Relaxed structures from a DFT study of these cases:
- Ta in place of one W atom in the top plane of the W(100) surface
- Ta in place of one W atom 1.5 Å below the W(100) surface
- Ta in place of one W atom 3.1 Å below the W(100) surface
- Ta in place of one W atom 4.6 Å below the W(100) surface

They can include metastable forms, forms that only their symmetry keeps from distorting, and reference structures, such as a clean host or a free molecule. Many lattices were held, and may come from another functional. Learned potentials proposed many of the starting structures, and made any amorphous part.

A slab (1 Ta and 55 W atoms), relaxed in rev-vdW-DF2 with the first 16 atoms held:
56
Lattice="8.9724 0 0 0 8.9724 0 0 0 23" pbc="T T F"
W 2.243 0 5.5
W 6.729 0 5.5
W 0 2.243 5.5
W 4.486 2.243 5.5
W 2.243 4.486 5.5
W 6.729 4.486 5.5
W 0 6.729 5.5
W 4.486 6.729 5.5
W 0 0 7.086
W 4.486 0 7.086
W 2.243 2.243 7.086
W 6.729 2.243 7.086
W 0 4.486 7.086
W 4.486 4.486 7.086
W 2.243 6.729 7.086
W 6.729 6.729 7.086
W 2.241 0 8.661
W 6.726 0.001 8.662
W 0.001 2.243 8.665
W 4.487 2.243 8.664
W 2.241 4.486 8.661
W 6.726 4.485 8.662
W 0.002 6.729 8.661
W 4.488 6.729 8.665
W 4.485 0.001 10.247
W 8.971 0.001 10.248
W 2.245 2.243 10.246
W 6.729 2.243 10.246
W 4.485 4.485 10.247
W 8.971 4.485 10.248
W 2.247 6.729 10.249
W 6.731 6.729 10.249
W 2.228 -0.001 11.819
W 6.712 0.003 11.819
W 0.008 2.243 11.826
W 4.503 2.243 11.833
W 2.228 4.487 11.819
W 6.712 4.483 11.819
W 0.018 6.729 11.816
W 4.503 6.729 11.826
W 4.453 -0.001 13.423
W 2.279 2.243 13.411
W 6.769 2.243 13.43
W 4.453 4.487 13.423
W 8.936 4.489 13.418
W 2.283 6.729 13.425
W 6.775 6.729 13.413
W 8.936 8.969 13.418
W 1.987 0.009 14.892
W 0.253 2.243 14.899
W 1.987 4.476 14.892
W 6.502 4.514 14.883
W 0.245 6.729 14.893
W 4.74 6.729 14.896
W 6.502 8.944 14.883
Ta 4.695 2.243 15.001

A slab (1 Ta and 55 W atoms), relaxed in rev-vdW-DF2 with the first 16 atoms held:
56
Lattice="8.9724 0 0 0 8.9724 0 0 0 23" pbc="T T F"
W 2.243 0 5.5
W 6.729 0 5.5
W 0 2.243 5.5
W 4.486 2.243 5.5
W 2.243 4.486 5.5
W 6.729 4.486 5.5
W 0 6.729 5.5
W 4.486 6.729 5.5
W 0 0 7.086
W 4.486 0 7.086
W 2.243 2.243 7.086
W 6.729 2.243 7.086
W 0 4.486 7.086
W 4.486 4.486 7.086
W 2.243 6.729 7.086
W 6.729 6.729 7.086
W 2.245 0 8.66
W 6.732 0.001 8.662
W 4.483 2.243 8.659
W 8.971 2.243 8.662
W 2.245 4.486 8.66
W 6.732 4.486 8.662
W 4.484 6.729 8.662
W 8.971 6.729 8.664
W 6.727 2.243 10.25
W 4.488 4.488 10.246
W 6.729 6.729 10.248
W 4.488 8.971 10.246
W 0.001 -0.001 10.251
W 2.24 2.243 10.25
W 0.001 4.487 10.251
W 2.241 6.729 10.25
W 4.474 2.243 11.809
W 8.949 2.243 11.823
W 2.258 4.496 11.819
W 6.747 4.488 11.82
W 4.474 6.729 11.819
W 8.955 6.729 11.827
W 2.258 8.963 11.819
W 6.747 8.971 11.82
W 4.529 0.007 13.417
Ta 2.197 2.243 13.447
W 6.682 2.243 13.419
W 0.036 4.49 13.431
W 4.529 4.479 13.417
W 2.212 6.729 13.419
W 6.687 6.729 13.422
W 0.036 8.968 13.431
W 4.294 2.243 14.905
W 8.679 2.243 14.919
W 2.525 4.538 14.92
W 6.974 4.5 14.901
W 4.254 6.729 14.903
W 8.712 6.729 14.903
W 2.525 8.921 14.92
W 6.974 8.958 14.901

A slab (1 Ta and 55 W atoms), relaxed in rev-vdW-DF2 with the first 16 atoms held:
56
Lattice="8.9724 0 0 0 8.9724 0 0 0 23" pbc="T T F"
W 2.243 0 5.5
W 6.729 0 5.5
W 0 2.243 5.5
W 4.486 2.243 5.5
W 2.243 4.486 5.5
W 6.729 4.486 5.5
W 0 6.729 5.5
W 4.486 6.729 5.5
W 0 0 7.086
W 4.486 0 7.086
W 2.243 2.243 7.086
W 6.729 2.243 7.086
W 0 4.486 7.086
W 4.486 4.486 7.086
W 2.243 6.729 7.086
W 6.729 6.729 7.086
W 2.245 0 8.668
W 6.731 0 8.662
W 4.485 2.241 8.663
W 8.968 2.241 8.662
W 2.245 4.486 8.665
W 6.731 4.486 8.667
W 4.485 6.731 8.663
W 8.968 6.731 8.662
W 2.241 2.229 10.244
W 4.503 4.486 10.242
W 8.961 4.486 10.242
W 2.241 6.743 10.244
W 4.491 0 10.251
W 8.97 0 10.252
W 6.728 2.239 10.252
W 6.728 6.733 10.252
W 2.257 0 11.828
W 6.743 0 11.823
W 4.471 2.243 11.825
W 8.956 2.242 11.826
Ta 2.261 4.486 11.834
W 6.746 4.486 11.825
W 4.471 6.73 11.825
W 8.956 6.73 11.826
W 0.034 0 13.428
W 4.527 0 13.428
W 2.206 2.23 13.441
W 6.69 2.24 13.427
W 0.025 4.486 13.437
W 4.542 4.486 13.441
W 2.206 6.742 13.441
W 6.69 6.733 13.426
W 2.496 0 14.909
W 6.974 0 14.903
W 4.247 2.237 14.905
W 8.715 2.239 14.905
W 2.501 4.486 14.907
W 6.971 4.486 14.905
W 4.247 6.735 14.905
W 8.715 6.734 14.905

A slab (1 Ta and 55 W atoms), relaxed in rev-vdW-DF2 with the first 16 atoms held:
56
Lattice="8.9724 0 0 0 8.9724 0 0 0 23" pbc="T T F"
W 2.243 0 5.5
W 6.729 0 5.5
W 0 2.243 5.5
W 4.486 2.243 5.5
W 2.243 4.486 5.5
W 6.729 4.486 5.5
W 0 6.729 5.5
W 4.486 6.729 5.5
W 0 0 7.086
W 4.486 0 7.086
W 2.243 2.243 7.086
W 6.729 2.243 7.086
W 0 4.486 7.086
W 4.486 4.486 7.086
W 2.243 6.729 7.086
W 6.729 6.729 7.086
W 2.245 0.012 8.659
W 6.731 0.003 8.664
W 4.487 2.243 8.665
W 8.968 2.243 8.665
W 2.245 4.474 8.659
W 6.731 4.483 8.664
W 4.496 6.729 8.659
W 8.959 6.729 8.66
W 4.49 0.003 10.255
W 8.971 0.003 10.254
W 2.242 2.243 10.254
W 6.728 2.243 10.253
W 4.49 4.483 10.255
W 8.971 4.483 10.254
Ta 2.241 6.729 10.258
W 6.727 6.729 10.254
W 2.259 0.014 11.836
W 6.745 0.004 11.826
W 4.474 2.243 11.827
W 8.954 2.243 11.827
W 2.259 4.472 11.836
W 6.745 4.482 11.826
W 4.483 6.729 11.835
W 8.942 6.729 11.834
W 0.04 0.001 13.433
W 4.53 0.001 13.433
W 2.203 2.243 13.431
W 6.689 2.243 13.431
W 0.04 4.485 13.433
W 4.53 4.485 13.433
W 2.201 6.729 13.435
W 6.691 6.729 13.427
W 4.235 2.243 14.906
W 8.72 2.243 14.903
W 2.502 4.488 14.911
W 6.981 4.488 14.904
W 4.227 6.729 14.91
W 8.716 6.729 14.911
W 2.502 8.97 14.911
W 6.981 8.97 14.904
